Relaxed structures: ZrPt6Si4

In ZrPt6Si4, every Zr atom was replaced by Ti, Hf or Ta. Each began in the structure of ZrPt6Si4, and the atoms and the lattice relaxed within its symmetry.

ZrPt6Si4 (P-6m2), relaxed in optB88-vdW (VASP):
{"group": "P-6m2", "cell": {"a": 7.263, "c": 3.787}, "sites": [["Pt", "3j", 0.5325, 0.065, 0], ["Pt", "3k", 0.1828, 0.3656, 0.5], ["Si", "1c", "1/3", "2/3", 0], ["Si", "3k", 0.3821, 0.1911, 0.5], ["Zr", "1a", 0, 0, 0]]}

ZrPt6Si4 (P-6m2), relaxed in r2SCAN+SOC (our DFT code):
{"group": "P-6m2", "cell": {"a": 7.172, "c": 3.765}, "sites": [["Pt", "3j", 0.5326, 0.0653, 0], ["Pt", "3k", 0.1853, 0.3706, 0.5], ["Si", "1c", "1/3", "2/3", 0], ["Si", "3k", 0.3819, 0.1909, 0.5], ["Zr", "1a", 0, 0, 0]]}

ZrPt6Si4 (P-6m2), relaxed in mBEEF (VASP):
{"group": "P-6m2", "cell": {"a": 7.073, "c": 3.754}, "sites": [["Pt", "3j", 0.5326, 0.0651, 0], ["Pt", "3k", 0.1874, 0.3747, 0.5], ["Si", "1c", "1/3", "2/3", 0], ["Si", "3k", 0.3849, 0.1925, 0.5], ["Zr", "1a", 0, 0, 0]]}

TiPt6Si4 (P-6m2), relaxed in PBEsol (our DFT code):
{"group": "P-6m2", "cell": {"a": 7.157, "c": 3.677}, "sites": [["Pt", "3j", 0.5334, 0.0668, 0], ["Pt", "3k", 0.1863, 0.3726, 0.5], ["Si", "1c", "1/3", "2/3", 0], ["Si", "3k", 0.376, 0.188, 0.5], ["Ti", "1a", 0, 0, 0]]}

TiPt6Si4 (P-6m2), relaxed in optB88-vdW (VASP):
{"group": "P-6m2", "cell": {"a": 7.305, "c": 3.681}, "sites": [["Pt", "3j", 0.5328, 0.0656, 0], ["Pt", "3k", 0.1799, 0.3598, 0.5], ["Si", "1c", "1/3", "2/3", 0], ["Si", "3k", 0.377, 0.1885, 0.5], ["Ti", "1a", 0, 0, 0]]}

TiPt6Si4 (P-6m2), relaxed in r2SCAN+SOC (our DFT code):
{"group": "P-6m2", "cell": {"a": 7.206, "c": 3.666}, "sites": [["Pt", "3j", 0.5328, 0.0657, 0], ["Pt", "3k", 0.1826, 0.3651, 0.5], ["Si", "1c", "1/3", "2/3", 0], ["Si", "3k", 0.3765, 0.1883, 0.5], ["Ti", "1a", 0, 0, 0]]}

TiPt6Si4 (P-6m2), relaxed in mBEEF (VASP):
{"group": "P-6m2", "cell": {"a": 7.099, "c": 3.665}, "sites": [["Pt", "3j", 0.5329, 0.0657, 0], ["Pt", "3k", 0.1855, 0.371, 0.5], ["Si", "1c", "1/3", "2/3", 0], ["Si", "3k", 0.3792, 0.1896, 0.5], ["Ti", "1a", 0, 0, 0]]}

TiPt6Si4 (P-6m2), relaxed in HSE06 (our DFT code):
{"group": "P-6m2", "cell": {"a": 7.205, "c": 3.643}, "sites": [["Pt", "3j", 0.5323, 0.0645, 0], ["Pt", "3k", 0.1816, 0.3631, 0.5], ["Si", "1c", "1/3", "2/3", 0], ["Si", "3k", 0.3769, 0.1885, 0.5], ["Ti", "1a", 0, 0, 0]]}

HfPt6Si4 (P-6m2), relaxed in PBEsol (our DFT code):
{"group": "P-6m2", "cell": {"a": 7.172, "c": 3.72}, "sites": [["Hf", "1a", 0, 0, 0], ["Pt", "3j", 0.5323, 0.0645, 0], ["Pt", "3k", 0.1836, 0.3672, 0.5], ["Si", "1c", "1/3", "2/3", 0], ["Si", "3k", 0.3832, 0.1916, 0.5]]}

HfPt6Si4 (P-6m2), relaxed in optB88-vdW (VASP):
{"group": "P-6m2", "cell": {"a": 7.326, "c": 3.725}, "sites": [["Hf", "1a", 0, 0, 0], ["Pt", "3j", 0.5316, 0.0632, 0], ["Pt", "3k", 0.1772, 0.3544, 0.5], ["Si", "1c", "1/3", "2/3", 0], ["Si", "3k", 0.3839, 0.1919, 0.5]]}

HfPt6Si4 (P-6m2), relaxed in r2SCAN+SOC (our DFT code):
{"group": "P-6m2", "cell": {"a": 7.221, "c": 3.711}, "sites": [["Hf", "1a", 0, 0, 0], ["Pt", "3j", 0.532, 0.0639, 0], ["Pt", "3k", 0.1808, 0.3616, 0.5], ["Si", "1c", "1/3", "2/3", 0], ["Si", "3k", 0.3826, 0.1913, 0.5]]}

HfPt6Si4 (P-6m2), relaxed in mBEEF (VASP):
{"group": "P-6m2", "cell": {"a": 7.119, "c": 3.697}, "sites": [["Hf", "1a", 0, 0, 0], ["Pt", "3j", 0.5318, 0.0637, 0], ["Pt", "3k", 0.1829, 0.3658, 0.5], ["Si", "1c", "1/3", "2/3", 0], ["Si", "3k", 0.3852, 0.1926, 0.5]]}

HfPt6Si4 (P-6m2), relaxed in HSE06 (our DFT code):
{"group": "P-6m2", "cell": {"a": 7.19, "c": 3.718}, "sites": [["Hf", "1a", 0, 0, 0], ["Pt", "3j", 0.5321, 0.0642, 0], ["Pt", "3k", 0.183, 0.3659, 0.5], ["Si", "1c", "1/3", "2/3", 0], ["Si", "3k", 0.3814, 0.1907, 0.5]]}

TaPt6Si4 (P-6m2), relaxed in PBEsol (our DFT code):
{"group": "P-6m2", "cell": {"a": 7.204, "c": 3.638}, "sites": [["Pt", "3j", 0.5332, 0.0663, 0], ["Pt", "3k", 0.1835, 0.3671, 0.5], ["Si", "1c", "1/3", "2/3", 0], ["Si", "3k", 0.3776, 0.1888, 0.5], ["Ta", "1a", 0, 0, 0]]}

TaPt6Si4 (P-6m2), relaxed in optB88-vdW (VASP):
{"group": "P-6m2", "cell": {"a": 7.352, "c": 3.658}, "sites": [["Pt", "3j", 0.5322, 0.0644, 0], ["Pt", "3k", 0.1761, 0.3522, 0.5], ["Si", "1c", "1/3", "2/3", 0], ["Si", "3k", 0.381, 0.1905, 0.5], ["Ta", "1a", 0, 0, 0]]}

TaPt6Si4 (P-6m2), relaxed in r2SCAN+SOC (our DFT code):
{"group": "P-6m2", "cell": {"a": 7.263, "c": 3.631}, "sites": [["Pt", "3j", 0.5322, 0.0644, 0], ["Pt", "3k", 0.178, 0.356, 0.5], ["Si", "1c", "1/3", "2/3", 0], ["Si", "3k", 0.3803, 0.1901, 0.5], ["Ta", "1a", 0, 0, 0]]}

TaPt6Si4 (P-6m2), relaxed in mBEEF (VASP):
{"group": "P-6m2", "cell": {"a": 7.143, "c": 3.629}, "sites": [["Pt", "3j", 0.5325, 0.065, 0], ["Pt", "3k", 0.1819, 0.3638, 0.5], ["Si", "1c", "1/3", "2/3", 0], ["Si", "3k", 0.3809, 0.1905, 0.5], ["Ta", "1a", 0, 0, 0]]}

TaPt6Si4 (P-6m2), relaxed in HSE06 (our DFT code):
{"group": "P-6m2", "cell": {"a": 7.213, "c": 3.645}, "sites": [["Pt", "3j", 0.5327, 0.0655, 0], ["Pt", "3k", 0.1814, 0.3627, 0.5], ["Si", "1c", "1/3", "2/3", 0], ["Si", "3k", 0.3783, 0.1891, 0.5], ["Ta", "1a", 0, 0, 0]]}
